Relaxed point defects in GeCdIn3N5 (P21)

Each is one defect in a periodic cell, named by the atoms that it adds and removes. Nearby atoms may have rearranged, and its site needn't be the most stable one. Unless it was free, the lattice is the bulk crystal's, which may come from another functional.

N in place of one In atom (Cd8Ge8In23N41, charge +1, atomic moments summing to 0.7 μB), loosely relaxed in r2SCAN:
80
Lattice="7.0126 -5.611 0.0003 7.0126 5.611 0.0003 -1.7536 0 14.8222" pbc="T T T"
In 3.498 -2.814 0.999
In 7.027 -2.809 1.015
N 3.707 -0.659 1.036
N 6.805 -0.655 1.019
In 3.481 2.793 1.024
In 7.041 2.783 1.026
N 10.743 -0.662 1.051
N 6.797 4.94 1.051
N 5.26 -3.734 1.783
N 5.258 1.88 1.787
Ge 5.26 0.008 1.852
Ge 12.279 0.01 1.91
Cd 1.744 -0.007 1.983
Cd 8.771 -0.001 1.962
N 8.748 -3.336 2.205
N 8.793 2.283 2.206
N 5.268 -0.545 3.658
Cd 5.258 -2.814 3.838
N 12.285 -0.467 3.756
Cd 5.261 2.873 3.825
Ge 8.745 -2.751 3.986
Ge 8.8 2.861 3.994
N 1.783 -0.876 4.12
N 8.74 -0.877 4.087
In 3.561 0.088 4.737
In 6.977 0.078 4.747
N 3.306 2.212 4.807
N 7.217 2.207 4.792
N 7.203 -3.377 4.893
In 0.024 0.054 4.906
In 10.503 0.059 4.859
N 10.335 2.243 4.92
In 7.078 2.784 6.837
In 6.941 -2.677 6.918
N 10.499 -0.673 6.896
N 4.06 -0.336 6.906
In 3.445 2.778 6.863
In 3.601 -2.663 6.96
N 0.041 -0.667 6.979
N 6.522 -0.344 6.955
N 5.282 0.259 7.319
N 5.279 1.637 7.629
N 5.288 -3.467 7.947
N 8.804 2.233 7.948
N 8.699 -3.383 7.956
In 12.255 0.005 7.997
In 1.857 0.074 8.012
In 8.762 0.083 7.994
In 5.24 2.524 9.942
N 5.036 4.745 9.948
In 5.242 -2.746 10.02
N 1.96 -0.697 9.99
N 5.049 -0.653 10.024
N 8.938 -0.685 9.982
In 8.758 -2.838 10.055
In 8.811 2.76 10.051
N 3.552 -3.835 10.773
Ge 10.529 -0.094 10.835
N 3.475 1.803 10.81
Cd -0.046 -0.102 10.94
Ge 3.529 -0.078 10.875
Cd 6.969 -0.085 10.955
N 6.992 -3.427 11.124
N 7.022 2.21 11.098
N 10.51 -0.616 12.643
N 3.462 -0.614 12.687
Cd 3.511 -2.887 12.849
Ge 7.003 -2.855 12.933
Cd 3.507 2.735 12.871
Ge 6.996 2.765 12.916
N -0.023 -0.978 13.031
N 7.012 -0.986 13.054
N 5.473 -3.509 13.812
In 5.234 -0.051 13.771
In 1.734 -0.036 13.796
In 8.772 -0.045 13.793
In 12.244 -0.045 13.801
N 1.524 2.114 13.811
N 5.479 2.104 13.804
N 8.536 2.109 13.785

N in place of one In atom (Cd8Ge8In23N41, charge -1, atomic moments summing to 0.7 μB), loosely relaxed in r2SCAN:
80
Lattice="7.0126 -5.611 0.0003 7.0126 5.611 0.0003 -1.7536 0 14.8222" pbc="T T T"
In 3.501 -2.796 1.003
In 7.023 -2.793 1.01
N 3.706 -0.642 1.032
N 6.802 -0.64 1.005
N 10.744 -0.646 1.043
In 3.48 2.812 1.03
In 7.04 2.799 1.031
N 6.796 4.956 1.041
N 5.262 -3.72 1.78
N 5.257 1.894 1.78
Ge 5.262 0.019 1.854
Ge 12.279 0.022 1.91
Cd 1.745 0.008 1.995
Cd 8.764 0.013 1.969
N 8.742 -3.327 2.185
N 8.797 2.293 2.19
N 5.278 -0.534 3.645
N 12.287 -0.462 3.744
Cd 5.263 -2.802 3.857
Cd 5.267 2.866 3.85
Ge 8.746 -2.75 3.977
Ge 8.804 2.86 3.988
N 1.786 -0.875 4.095
N 8.746 -0.877 4.055
In 3.572 0.071 4.771
In 6.98 0.056 4.802
N 3.302 2.207 4.78
N 7.228 2.199 4.772
N 7.207 -3.378 4.888
In 0.032 0.048 4.914
In 10.498 0.054 4.864
N 10.34 2.241 4.911
In 7.032 2.766 6.833
In 6.96 -2.682 6.933
N 10.483 -0.679 6.891
N 4.077 -0.364 6.903
In 3.499 2.761 6.851
In 3.584 -2.665 6.971
N 0.056 -0.677 6.973
N 6.528 -0.381 6.973
N 5.286 0.19 7.406
N 5.285 1.587 7.653
N 5.289 -3.489 7.943
N 8.733 -3.414 7.941
N 8.777 2.207 7.937
In 1.907 0.031 7.983
In 8.714 0.049 7.964
In 12.255 -0.024 7.977
In 5.246 2.504 9.89
In 8.77 -2.852 10.028
In 5.24 -2.766 10.004
N 1.956 -0.694 10.006
N 8.936 -0.693 9.985
In 8.795 2.76 10.024
N 5.03 4.753 9.958
N 5.044 -0.687 10.12
N 3.537 -3.831 10.778
Ge 10.522 -0.092 10.83
N 3.482 1.804 10.828
Cd -0.05 -0.102 10.919
Ge 3.516 -0.077 10.902
Cd 6.978 -0.075 10.946
N 6.999 -3.419 11.124
N 7.018 2.216 11.11
N 10.505 -0.599 12.649
N 3.446 -0.599 12.719
Cd 3.503 -2.868 12.835
Ge 7.002 -2.839 12.925
Cd 3.507 2.752 12.86
Ge 6.995 2.778 12.914
N -0.028 -0.962 13.033
N 7.011 -0.972 13.063
N 5.469 -3.491 13.804
In 1.719 -0.012 13.805
In 5.231 -0.032 13.766
In 8.769 -0.025 13.793
In 12.239 -0.028 13.795
N 1.52 2.136 13.814
N 5.478 2.122 13.81
N 8.533 2.127 13.792

Cd in place of one N atom (Cd9Ge8In24N39, charge +1), loosely relaxed in r2SCAN:
80
Lattice="7.0126 -5.611 0.0003 7.0126 5.611 0.0003 -1.7536 0 14.8222" pbc="T T T"
In 3.515 -2.82 1.006
In 7.04 -2.816 1.015
N 3.71 -0.677 0.973
N 6.791 -0.671 1.003
N 10.763 -0.651 0.983
In 3.507 2.822 0.97
In 7.047 2.81 1.03
N 6.817 4.958 1.051
N 5.261 1.874 1.72
N 5.273 -3.745 1.784
Ge 5.236 0.004 1.804
Cd 1.798 -0.016 1.943
Cd 8.783 -0.028 1.866
Ge 12.273 -0.002 1.874
N 8.808 -3.373 2.119
N 8.79 2.228 2.157
N 5.219 -0.511 3.596
N 12.224 -0.608 3.674
Cd 5.308 -2.788 3.843
Cd 5.234 2.724 3.806
Ge 8.799 -2.832 3.906
N 8.799 -0.961 3.92
Ge 8.836 2.782 3.94
N 1.85 -0.971 4.021
In 0.023 -0.168 4.628
In 7.058 0.024 4.602
N 7.265 -3.627 4.661
In 3.549 0.021 4.843
In 10.486 -0.016 4.799
N 10.364 2.138 4.821
N 7.247 2.184 4.803
N 3.3 2.173 4.864
Cd 6.047 -1.38 6.615
In 7.233 -3.732 6.784
In 7.054 2.941 6.828
In 3.471 -2.866 6.875
N 3.797 -0.621 6.92
N 10.339 -0.52 6.9
N 0.028 -0.441 6.892
In 3.409 2.932 6.882
N 5.342 -3.424 7.858
N 5.259 2.529 7.926
In 1.994 -0.155 8.04
In 12.133 -0.059 7.975
In 8.524 0.107 8.044
N 1.867 2.025 8.036
N 8.731 2.317 7.985
In 5.319 0.451 8.347
In 5.247 -2.78 9.96
In 8.796 -2.784 10.033
N 8.996 -0.636 10.038
N 12.087 -0.549 10.035
N 1.948 -0.648 10.091
N 5.015 -0.642 10.131
In 8.766 2.815 10.084
In 5.24 2.944 10.111
N 3.524 -3.697 10.805
N 3.53 1.895 10.825
Ge 10.521 0.053 10.888
Ge 3.483 0.027 10.959
Cd 7.031 -0.019 11.018
Cd 0.008 0.066 10.99
N 7 -3.288 11.097
N 6.99 2.268 11.138
N 3.483 -0.537 12.725
N 10.531 -0.537 12.666
Cd 3.524 -2.798 12.883
Ge 6.999 -2.784 12.921
Cd 3.507 2.81 12.9
Ge 7.007 2.82 12.946
N -0.024 -0.925 13.026
N 7.01 -0.923 13.072
N 5.483 -3.463 13.793
In 1.724 0.011 13.79
In 5.246 0.015 13.804
In 8.784 0.015 13.777
In 12.259 0.004 13.819
N 1.522 2.157 13.761
N 5.482 2.161 13.811
N 8.549 2.158 13.783

Cd in place of one N atom (Cd9Ge8In24N39, charge +3), loosely relaxed in r2SCAN:
80
Lattice="7.0126 -5.611 0.0003 7.0126 5.611 0.0003 -1.7536 0 14.8222" pbc="T T T"
In 6.981 -2.82 1.018
N 3.616 -0.72 0.964
N 10.816 -0.716 0.996
In 3.512 2.748 1.006
In 10.418 2.729 1.036
In 6.994 2.826 1.005
N 6.757 -0.655 1.059
N 6.794 4.964 1.064
Cd 8.884 -0.173 1.737
N 5.211 -3.717 1.804
Ge 5.115 -0.062 1.795
Ge 12.276 0.032 1.905
Cd 1.729 0.074 1.924
N 5.273 1.827 1.859
N 8.749 -3.254 2.189
N 8.65 2.139 2.281
N 5.237 -0.503 3.647
In 7.039 0.653 3.628
N 12.211 -0.443 3.732
Cd 5.253 -2.766 3.869
Cd 5.106 2.956 3.876
Ge 8.724 -2.76 3.987
N 1.809 -0.813 3.987
Ge 8.815 2.953 4.004
N 8.607 -0.851 4.164
In 0.006 -0.037 4.78
In 3.54 0.091 4.831
In 10.446 0.095 4.842
N 7.19 2.395 4.81
N 7.18 -3.425 4.854
N 3.247 2.236 4.873
N 10.315 2.239 4.865
Cd 7.296 -0.805 6.01
In 3.514 -2.754 6.917
N 3.615 -0.607 6.851
N 10.476 -0.629 6.87
N 0.01 -0.484 6.935
In 3.474 2.826 6.936
In 7.043 2.897 6.896
In 7.032 -3.447 6.989
N 5.301 2.193 7.903
N 5.213 -3.505 7.978
In 1.899 -0.063 8.014
In 12.191 -0.071 8.028
In 5.313 0.03 7.974
N 1.799 2.113 8.045
N 8.752 2.245 7.999
In 8.92 0.131 8.141
In 5.243 -2.827 10.045
N 1.975 -0.684 10.042
N 5.082 -0.673 9.988
In 5.258 2.75 10.022
N 5.057 4.899 10.04
In 8.791 -2.843 10.088
N 8.981 -0.687 10.078
In 8.785 2.79 10.102
N 3.52 -3.781 10.84
N 3.532 1.833 10.834
Ge 3.534 -0.025 10.876
Ge 10.548 -0.031 10.92
Cd 7.006 -0.059 11.026
Cd -0.003 -0.038 10.971
N 7.005 -3.375 11.149
N 7.006 2.208 11.142
N 3.523 -0.613 12.658
N 10.54 -0.612 12.689
Cd 3.503 -2.871 12.91
Cd 3.512 2.742 12.888
Ge 6.993 2.765 12.941
Ge 7.006 -2.847 12.963
N -0.027 -0.982 13.031
N 7.011 -0.982 13.101
In 1.746 -0.062 13.724
N 5.477 -3.504 13.831
In 5.239 -0.029 13.797
In 8.798 -0.038 13.762
In 12.268 -0.032 13.814
N 1.534 2.086 13.812
N 5.475 2.11 13.833
N 8.521 2.102 13.82

Cd in place of one N atom (Cd9Ge8In24N39, charge +5), loosely relaxed in r2SCAN:
80
Lattice="7.0126 -5.611 0.0003 7.0126 5.611 0.0003 -1.7536 0 14.8222" pbc="T T T"
N 6.161 4.845 0.784
In 3.456 -2.75 1.024
N 6.758 -0.63 0.994
N 3.678 -0.526 1.036
In 6.939 2.788 1.049
In 7.02 -2.729 1.052
In 3.326 2.022 1.164
N 5.221 -3.645 1.837
N 5.264 1.833 1.888
Cd 1.625 -0.223 2.041
Ge 5.282 -0.043 1.972
Cd 8.544 0.102 2.095
Ge 12.475 0.212 2.172
N 8.738 2.316 2.159
N 8.577 -3.55 2.256
N 5.257 -0.58 3.75
N 12.278 -0.543 3.793
Cd 5.246 2.767 3.946
Ge 8.725 -2.869 4.029
Cd 5.222 -2.81 4.003
N 8.764 -0.995 3.957
Ge 8.741 2.764 4.024
N 1.692 -0.983 4.056
In 3.469 -0.032 4.833
N 3.279 2.12 4.84
N 7.199 2.083 4.83
N 7.177 -3.476 4.892
In 7.02 -0.07 4.901
In 10.448 -0.039 4.877
N 10.282 2.103 4.854
In 0.045 -0.007 4.992
N 3.506 -0.693 6.848
In 3.481 -2.831 6.914
In 7.035 -2.822 6.949
N 10.539 -0.704 6.881
In 3.483 2.763 6.916
In 7.059 2.755 6.879
N 7.027 -0.679 6.952
N 7.029 4.899 6.984
N 5.259 -3.502 7.93
In 5.225 -0.025 7.884
In 8.814 -0.005 7.932
In 12.269 -0.04 7.92
N 5.297 2.117 7.884
In 1.8 -0.025 7.957
N 1.742 2.113 7.982
N 8.759 2.131 7.996
N 5.026 -0.733 9.935
In 5.378 2.735 9.931
In 5.233 -2.886 9.977
In 8.838 -2.828 9.983
N 9.015 -0.661 10.016
N 1.984 -0.646 10.042
In 8.838 2.823 9.988
N 5.19 4.902 9.981
Cd 6.93 -0.176 10.719
N 3.598 1.875 10.725
Ge 10.654 -0.089 10.764
Ge 3.555 0.02 10.821
N 3.496 -3.816 10.916
Cd 0.062 0.098 10.933
N 7.049 -3.209 11.158
N 7.133 2.179 11.229
N 10.516 -0.551 12.622
N 3.677 -0.42 12.647
In 8.733 0.738 12.602
Cd 3.671 2.679 12.742
Cd 3.733 -2.623 12.853
Ge 7.124 -2.742 12.97
N -0.028 -0.758 13.049
Ge 7 3.005 12.958
N 7.328 -0.855 13.334
In 5.214 -5.456 13.728
In 1.876 -0.077 13.716
In 5.423 0.079 13.816
N 1.658 2.183 13.839
N 5.557 2.231 13.847
N 8.64 2.497 13.754
N 5.593 -3.363 13.86
Cd 9.339 -1.201 14.562

Cd in place of one N atom (Cd9Ge8In24N39, charge -1), loosely relaxed in r2SCAN:
80
Lattice="7.0126 -5.611 0.0003 7.0126 5.611 0.0003 -1.7536 0 14.8222" pbc="T T T"
In 3.499 -2.817 1.011
In 7.033 -2.812 1.024
N 3.705 -0.676 0.976
N 6.777 -0.67 0.989
N 10.745 -0.645 0.956
In 3.51 2.831 0.97
In 7.037 2.805 1.035
N 6.807 4.952 1.048
N 5.255 1.865 1.72
N 5.261 -3.751 1.756
Ge 5.233 -0.005 1.819
Cd 1.787 -0.018 1.947
Cd 8.766 -0.039 1.886
Ge 12.253 -0.009 1.855
N 8.809 -3.378 2.091
N 8.778 2.207 2.149
N 12.185 -0.637 3.629
N 5.2 -0.536 3.604
Cd 5.276 -2.805 3.847
Cd 5.228 2.694 3.833
Ge 8.787 -2.846 3.884
N 8.778 -0.977 3.908
Ge 8.816 2.737 3.947
N 1.825 -1.015 3.977
N 7.236 -3.679 4.562
In -0.009 -0.242 4.599
In 6.998 -0.078 4.701
In 3.51 -0.009 4.837
In 10.476 -0.034 4.805
N 3.278 2.146 4.837
N 7.232 2.123 4.802
N 10.352 2.123 4.832
In 7.088 -3.779 6.669
In 7.049 2.871 6.849
In 3.576 -2.746 6.86
N 3.564 -0.585 6.894
N 10.474 -0.572 6.872
N -0.02 -0.49 6.853
In 3.381 2.895 6.869
Cd 6.858 -1.208 7.101
N 5.327 -3.458 7.894
N 5.227 2.42 7.923
In 1.842 -0.124 8.037
In 12.174 -0.075 8.009
N 1.736 2.095 7.984
N 8.805 2.369 7.99
In 8.849 0.213 8.103
In 5.076 0.306 8.163
In 5.255 -2.732 9.947
In 8.775 -2.734 9.988
N 1.927 -0.619 10.104
N 4.985 -0.592 10.118
N 9.04 -0.592 10.108
In 8.793 2.845 10.091
In 5.242 2.878 10.062
N 5.086 5.017 10.069
N 3.554 -3.684 10.828
N 3.49 1.925 10.819
Cd 7.012 0.005 10.947
Ge 10.569 0.063 10.943
Cd -0.005 0.084 10.996
Ge 3.459 0.059 10.96
N 7.003 -3.267 11.098
N 7.004 2.285 11.135
N 3.478 -0.511 12.731
N 10.553 -0.513 12.717
Cd 3.53 -2.772 12.889
Ge 7.006 -2.762 12.912
Cd 3.51 2.836 12.882
Ge 7.007 2.834 12.937
N -0.019 -0.911 13.041
N 7.007 -0.898 13.039
N 5.494 -3.44 13.797
In 1.727 0.031 13.8
In 5.25 0.026 13.795
In 8.774 0.036 13.762
In 12.277 0.026 13.842
N 1.527 2.178 13.758
N 5.484 2.173 13.808
N 8.547 2.178 13.781

Cd in place of one N atom (Cd9Ge8In24N39, charge -3), loosely relaxed in r2SCAN:
80
Lattice="7.0126 -5.611 0.0003 7.0126 5.611 0.0003 -1.7536 0 14.8222" pbc="T T T"
In 3.507 -2.789 1.013
In 7.03 -2.787 1.026
N 3.697 -0.647 0.951
N 6.779 -0.644 0.971
N 10.738 -0.626 0.97
In 3.496 2.848 0.98
In 7.035 2.823 1.048
N 6.797 4.968 1.048
N 5.248 1.882 1.719
N 5.264 -3.724 1.761
Ge 5.226 0.007 1.809
Cd 1.777 0.023 1.943
Cd 8.759 -0.016 1.918
Ge 12.253 0.017 1.875
N 8.795 -3.342 2.106
N 8.79 2.238 2.138
N 5.202 -0.541 3.576
N 12.19 -0.574 3.653
Cd 5.196 2.774 3.834
Cd 5.321 -2.801 3.903
Ge 8.732 -2.84 3.924
N 8.708 -0.958 3.936
Ge 8.823 2.814 3.933
N 1.826 -0.946 3.951
N 7.235 -3.691 4.638
In -0.004 -0.198 4.708
In 6.942 0.076 4.712
N 7.215 2.262 4.733
In 3.523 0.008 4.826
In 10.43 -0.02 4.802
N 10.34 2.14 4.81
N 3.276 2.164 4.811
N 3.569 -0.658 6.839
N 10.446 -0.63 6.831
In 7.043 2.785 6.848
In 7.062 -3.534 6.87
In 3.644 -2.791 6.86
N -0.021 -0.549 6.871
In 3.29 2.864 6.868
Cd 6.951 -1.02 7.052
N 5.185 2.515 7.939
N 5.166 -3.749 7.98
In 1.831 -0.294 8.001
In 12.177 -0.275 7.994
In 5.055 0.356 8.044
N 8.831 2.445 8.005
In 8.905 0.265 8.094
N 1.877 1.834 8.059
In 5.251 -2.766 9.868
In 8.792 -2.777 9.926
N 4.979 -0.607 10.023
N 1.923 -0.67 10.13
N 9.075 -0.625 10.088
In 5.247 2.816 10.085
In 8.803 2.803 10.116
N 5.101 4.949 10.117
N 3.57 -3.711 10.862
Cd 7.014 -0.051 10.86
Ge 3.473 0.027 10.924
Ge 10.585 0.033 10.946
N 3.49 1.897 10.866
Cd 0.002 0.092 10.966
N 7.005 -3.262 11.08
N 7.013 2.236 11.157
N 3.502 -0.525 12.71
N 10.555 -0.515 12.736
Cd 3.547 -2.776 12.887
Ge 7.012 -2.762 12.89
Cd 3.507 2.839 12.889
Ge 7.014 2.828 12.94
N -0.012 -0.914 13.036
N 7.017 -0.894 13.009
N 5.509 -3.436 13.801
In 1.743 0.036 13.767
In 5.265 0.038 13.771
In 8.774 0.043 13.764
In 12.288 0.028 13.842
N 1.525 2.185 13.764
N 5.491 2.18 13.821
N 8.557 2.183 13.79

Cd in place of one N atom (Cd9Ge8In24N39, charge +2, atomic moments summing to 0.6 μB), loosely relaxed in r2SCAN:
80
Lattice="7.0126 -5.611 0.0003 7.0126 5.611 0.0003 -1.7536 0 14.8222" pbc="T T T"
N 3.614 -0.704 0.94
In 6.98 -2.807 1.024
N 10.793 -0.701 1.001
N 6.756 -0.646 1.041
In 10.425 2.749 1.039
In 3.503 2.762 1.004
In 6.999 2.827 1.018
N 6.789 4.969 1.065
N 5.214 -3.712 1.804
Cd 8.867 -0.151 1.783
Ge 5.116 -0.047 1.771
N 5.264 1.842 1.84
Ge 12.267 0.035 1.903
Cd 1.732 0.074 1.92
N 8.747 -3.254 2.191
N 8.664 2.146 2.27
N 5.202 -0.515 3.602
N 12.206 -0.448 3.723
In 7.01 0.604 3.726
Cd 5.255 -2.767 3.883
Cd 5.096 2.956 3.87
Ge 8.718 -2.768 3.994
N 1.801 -0.825 3.972
Ge 8.815 2.941 3.997
N 8.604 -0.86 4.172
N 7.18 -3.456 4.846
In -0.002 -0.064 4.789
In 3.531 0.074 4.832
N 7.184 2.394 4.803
In 10.444 0.081 4.864
N 3.248 2.225 4.868
N 10.311 2.228 4.867
Cd 7.252 -0.82 6.096
N 3.558 -0.62 6.845
In 3.513 -2.761 6.922
N 10.537 -0.649 6.87
N 0.009 -0.51 6.935
In 3.474 2.819 6.937
In 7.051 2.867 6.909
In 7.025 -3.449 6.983
In 5.285 0.008 7.93
N 5.296 2.176 7.91
N 5.21 -3.524 7.985
In 1.874 -0.083 8.017
In 12.208 -0.091 8.034
N 1.796 2.096 8.045
N 8.768 2.229 8.007
In 8.903 0.084 8.095
In 5.25 -2.818 10.035
N 5.084 -0.663 9.973
In 5.271 2.747 10.019
In 8.801 -2.826 10.072
N 1.978 -0.686 10.054
N 9.008 -0.677 10.078
In 8.797 2.781 10.09
N 5.071 4.9 10.057
N 3.536 1.84 10.834
N 3.535 -3.772 10.854
Ge 3.54 -0.021 10.87
Ge 10.559 -0.025 10.928
Cd 7.023 -0.054 10.992
Cd 0.006 -0.025 10.968
N 7.013 -3.36 11.143
N 7.017 2.213 11.146
N 3.531 -0.598 12.657
N 10.547 -0.596 12.705
Cd 3.508 -2.854 12.914
Cd 3.517 2.759 12.884
Ge 6.999 2.777 12.941
Ge 7.01 -2.829 12.953
N -0.024 -0.97 13.033
N 7.016 -0.963 13.085
In 1.75 -0.041 13.711
N 5.487 -3.488 13.834
In 5.249 -0.013 13.79
In 8.797 -0.024 13.766
In 12.273 -0.018 13.821
N 1.535 2.106 13.806
N 5.479 2.127 13.835
N 8.526 2.114 13.822

Cd in place of one N atom (Cd9Ge8In24N39, charge -2, atomic moments summing to 0.6 μB), loosely relaxed in r2SCAN:
80
Lattice="7.0126 -5.611 0.0003 7.0126 5.611 0.0003 -1.7536 0 14.8222" pbc="T T T"
N 3.688 -0.653 0.948
In 3.503 -2.797 1.008
In 7.025 -2.787 1.025
N 6.774 -0.644 0.981
N 10.744 -0.634 0.97
In 3.489 2.839 0.982
In 7.03 2.817 1.044
N 6.796 4.962 1.054
N 5.242 1.878 1.723
N 5.261 -3.73 1.765
Ge 5.212 0.006 1.798
Cd 1.772 0.009 1.947
Cd 8.77 -0.014 1.892
Ge 12.256 0.013 1.875
N 8.784 -3.354 2.118
N 8.784 2.238 2.144
N 5.187 -0.549 3.569
N 12.194 -0.568 3.659
Cd 5.194 2.776 3.824
Cd 5.296 -2.805 3.882
Ge 8.753 -2.833 3.922
N 8.74 -0.959 3.921
Ge 8.816 2.813 3.934
N 1.818 -0.944 3.966
In 6.964 0.066 4.617
N 7.233 -3.649 4.675
In -0.006 -0.197 4.715
N 7.212 2.241 4.742
In 3.527 -0.001 4.836
In 10.441 -0.009 4.804
N 10.334 2.149 4.82
N 3.275 2.157 4.827
In 7.085 -3.531 6.824
N 10.49 -0.611 6.841
In 3.59 -2.796 6.871
N 3.552 -0.654 6.862
N -0.009 -0.59 6.878
In 7.052 2.774 6.856
In 3.364 2.871 6.866
Cd 6.92 -0.968 7.003
N 5.24 -3.633 7.932
N 5.205 2.429 7.935
In 1.819 -0.208 8.003
In 12.211 -0.184 7.988
N 1.836 1.94 8.031
N 8.823 2.342 8.003
In 8.918 0.179 8.114
In 5.029 0.294 8.109
In 5.258 -2.766 9.898
In 8.784 -2.775 9.967
N 1.927 -0.656 10.098
N 4.986 -0.619 10.069
N 9.062 -0.632 10.113
In 5.242 2.834 10.071
In 8.8 2.811 10.095
N 5.095 4.972 10.077
N 3.57 -3.71 10.835
N 3.489 1.895 10.848
Ge 3.467 0.028 10.937
Cd 7.013 -0.03 10.903
Ge 10.589 0.037 10.944
Cd -0.001 0.07 10.982
N 7.003 -3.274 11.09
N 7.01 2.25 11.147
N 3.493 -0.531 12.714
N 10.563 -0.52 12.726
Cd 3.538 -2.787 12.882
Ge 7.007 -2.764 12.902
Cd 3.514 2.831 12.89
Ge 7.012 2.826 12.938
N -0.018 -0.919 13.033
N 7.013 -0.9 13.024
N 5.503 -3.438 13.804
In 1.734 0.035 13.767
In 5.258 0.031 13.781
In 8.778 0.032 13.763
In 12.286 0.027 13.849
N 1.523 2.184 13.764
N 5.491 2.175 13.818
N 8.554 2.176 13.783

Cd in place of one Ge atom (Cd9Ge7In24N40, charge -2), relaxed in r2SCAN:
80
Lattice="7.0126 -5.611 0.0003 7.0126 5.611 0.0003 -1.7536 0 14.8222" pbc="T T T"
In 3.5 -2.794 1.01
In 7.029 -2.795 1.026
N 10.753 -0.663 1.024
In 3.497 2.799 1.031
In 7.03 2.798 1.043
N 6.784 4.948 1.032
N 3.712 -0.652 1.102
N 6.814 -0.652 1.103
N 5.26 -3.734 1.785
N 5.261 1.874 1.808
Ge 5.263 0.001 1.926
Cd 8.794 0.001 1.949
Ge 12.272 0.007 1.893
Cd 1.736 -0.002 1.954
N 8.768 -3.354 2.178
N 8.781 2.261 2.175
N 5.261 -0.526 3.735
N 12.263 -0.523 3.7
Cd 5.249 -2.803 3.861
Cd 5.248 2.81 3.877
Ge 8.769 -2.789 3.966
N 1.74 -0.923 4.01
N 8.781 -0.924 3.999
Ge 8.769 2.823 3.964
N 7.213 -3.442 4.803
In 0.004 0.014 4.814
In 3.481 0.007 4.815
In 7.046 0.009 4.813
In 10.503 0.012 4.829
N 3.295 2.165 4.84
N 7.215 2.165 4.801
N 10.311 2.173 4.838
N 10.532 -0.661 6.844
N 3.515 -0.614 6.847
N 7.016 -0.627 6.846
N 6.964 4.978 6.843
In 3.47 -2.768 6.906
In 7.02 -2.774 6.858
In 3.468 2.805 6.915
In 7.044 2.831 6.858
N 5.264 -3.478 7.834
In 1.728 0.021 7.904
In 5.269 0.021 7.921
In 8.78 -0.012 7.917
In 12.249 -0.007 7.93
N 8.741 2.122 7.916
N 5.285 2.189 7.879
N 8.716 -3.427 7.961
N 1.656 -0.769 9.819
N 5.36 -0.771 9.832
In 5.29 -2.851 9.937
In 8.777 -2.77 10.027
N 8.972 -0.6 9.973
N 12.075 -0.6 9.977
In 5.254 2.84 9.98
In 8.743 2.761 9.978
N 3.52 -3.722 10.781
Cd 3.503 -0.08 10.811
Ge 10.523 0.016 10.831
N 3.521 2.1 10.816
Cd -0.008 -0.022 10.994
Cd 7.029 -0.022 10.995
N 7.021 -3.369 11.148
N 6.991 2.243 11.146
N 10.521 -0.519 12.645
Cd 3.517 -2.865 12.866
Ge 7.015 -2.822 12.943
N 3.506 -0.68 12.927
Cd 3.517 2.787 12.869
Ge 7.006 2.79 12.941
N 0.004 -0.954 13.09
N 7.01 -0.954 13.091
N 5.506 -3.499 13.836
In 1.777 -0.012 13.842
In 5.238 -0.014 13.843
In 8.782 -0.019 13.789
In 12.259 -0.021 13.796
N 1.535 2.145 13.828
N 5.485 2.142 13.84
N 8.525 2.115 13.82

Cd in place of one Ge atom (Cd9Ge7In24N40, charge -1, atomic moments summing to 0.8 μB), loosely relaxed in r2SCAN:
80
Lattice="7.0126 -5.611 0.0003 7.0126 5.611 0.0003 -1.7536 0 14.8222" pbc="T T T"
In 3.497 -2.809 1.019
In 7.031 -2.811 1.033
N 10.751 -0.679 1.026
In 3.496 2.782 1.03
In 7.03 2.784 1.042
N 6.785 4.934 1.032
N 3.713 -0.666 1.098
N 6.813 -0.667 1.097
N 5.26 -3.748 1.781
N 5.261 1.862 1.801
Ge 5.264 -0.009 1.924
Ge 12.272 -0.006 1.893
Cd 1.736 -0.014 1.96
Cd 8.792 -0.011 1.954
N 8.77 -3.365 2.179
N 8.777 2.25 2.178
N 5.261 -0.531 3.735
N 12.264 -0.53 3.702
Cd 5.248 -2.807 3.854
Cd 5.249 2.803 3.869
Ge 8.769 -2.792 3.966
N 1.74 -0.927 4.018
N 8.777 -0.928 4.006
Ge 8.768 2.82 3.966
N 7.211 -3.443 4.804
In 0.003 0.014 4.812
In 3.482 0.009 4.812
In 7.044 0.01 4.812
In 10.503 0.013 4.819
N 3.296 2.166 4.839
N 7.214 2.166 4.807
N 10.311 2.173 4.841
In 7.02 -2.764 6.848
N 10.533 -0.637 6.847
In 3.47 -2.76 6.899
N 3.518 -0.609 6.853
N 7.021 -0.616 6.858
In 3.47 2.826 6.899
In 7.044 2.843 6.852
N 6.963 4.991 6.854
N 5.267 -3.444 7.86
N 8.719 -3.418 7.947
In 1.732 0.036 7.889
In 5.271 0.036 7.908
In 8.785 0.014 7.913
In 12.248 0.018 7.928
N 5.283 2.198 7.871
N 8.74 2.158 7.943
N 1.668 -0.721 9.839
N 5.349 -0.722 9.853
In 5.272 -2.83 9.954
In 8.751 -2.764 9.994
N 8.979 -0.605 9.968
N 12.069 -0.603 9.975
In 5.28 2.849 9.952
In 8.758 2.784 9.999
N 3.519 -3.72 10.802
Cd 3.505 -0.068 10.829
Ge 10.523 0.014 10.837
N 3.52 2.105 10.782
Cd -0.031 -0.01 11.001
Cd 7.054 -0.009 11.003
N 7.012 -3.358 11.133
N 6.997 2.253 11.134
N 10.52 -0.552 12.638
Cd 3.516 -2.879 12.901
Ge 7.014 -2.829 12.941
N 3.506 -0.688 12.911
Cd 3.516 2.77 12.881
Ge 7.006 2.782 12.941
N 0.001 -0.962 13.077
N 7.013 -0.962 13.078
N 5.51 -3.512 13.834
In 1.769 -0.031 13.849
In 8.784 -0.035 13.8
In 12.257 -0.035 13.804
N 1.536 2.128 13.812
N 5.481 2.127 13.826
N 8.521 2.101 13.82
In 5.245 -0.032 13.85
